Relaxed surfaces of YPt2Fe4 (P42/mnm)

Miller indices refer to the conventional cell with roughly a = 7.3 Å, c = 4.0 Å. A slab's termination, or an adsorbate's site, needn't be the most stable one. Unless it was free, the lattice is the bulk crystal's, which may come from another functional.

A (221) slab (40 Fe, 20 Pt and 10 Y atoms, net moment 124.4 μB), relaxed in r2SCAN with the first 21 atoms held:
70
Lattice="10.2602 0 0 5.1301 9.9511 0 0 0 26.0126" pbc="T T F"
Fe 2.778 0.3 11.026
Fe 7.482 0.3 11.026
Fe 8.885 7.701 11.13
Fe 11.635 7.701 11.13
Pt 10.26 9.804 11.769
Y 10.26 4.662 12.046
Pt 5.13 9.471 12.323
Fe 1.375 1.623 12.962
Fe 8.885 1.623 12.962
Y 5.13 6.488 13.145
Pt 8.018 6.488 13.145
Pt 12.502 6.488 13.145
Fe 7.482 9.024 13.065
Fe 13.039 9.024 13.065
Fe 2.778 3.953 13.224
Fe 7.482 3.953 13.224
Fe 3.755 1.403 13.328
Fe 6.505 1.403 13.328
Pt 5.13 3.506 13.967
Y 10.26 8.315 14.244
Pt 10.26 3.173 14.521
Y 5.13 7.708 7.863
Pt 5.13 2.278 8.083
Fe 3.617 4.281 8.712
Fe 6.643 4.281 8.712
Fe 2.791 1.679 8.763
Fe 7.47 1.679 8.763
Pt 7.347 9.144 8.804
Pt 13.174 9.144 8.804
Y 10.26 9.292 8.768
Fe 7.874 6.591 8.896
Fe 12.646 6.591 8.896
Fe 8.959 4.001 8.968
Fe 11.561 4.001 8.968
Pt 10.26 6.137 9.531
Y 10.26 1.041 9.798
Pt 5.13 5.872 9.973
Fe 6.504 7.889 10.81
Fe 14.016 7.889 10.81
Y 5.13 2.784 10.896
Fe 2.807 5.365 10.89
Fe 7.453 5.365 10.89
Pt 2.231 2.847 10.957
Pt 8.029 2.847 10.957
Fe 2.368 2.717 15.219
Fe 7.893 2.717 15.219
Fe 8.918 5.31 15.186
Fe 11.603 5.31 15.186
Pt 2.904 0.172 15.322
Pt 7.356 0.172 15.322
Y 10.26 0.161 15.34
Fe 7.46 7.604 15.41
Fe 13.06 7.604 15.41
Fe 3.735 5.091 15.47
Fe 6.525 5.091 15.47
Pt 5.13 7.088 16.263
Y 5.13 2.002 16.493
Pt 10.26 6.85 16.807
Fe 8.944 8.979 17.334
Fe 11.576 8.979 17.334
Pt 2.822 3.785 17.416
Pt 7.438 3.785 17.416
Fe 7.827 6.392 17.392
Fe 12.694 6.392 17.392
Y 10.26 3.661 17.471
Fe 2.384 1.247 17.558
Fe 7.876 1.247 17.558
Fe 6.629 8.696 17.566
Fe 13.892 8.696 17.566
Pt 10.26 0.801 18.123
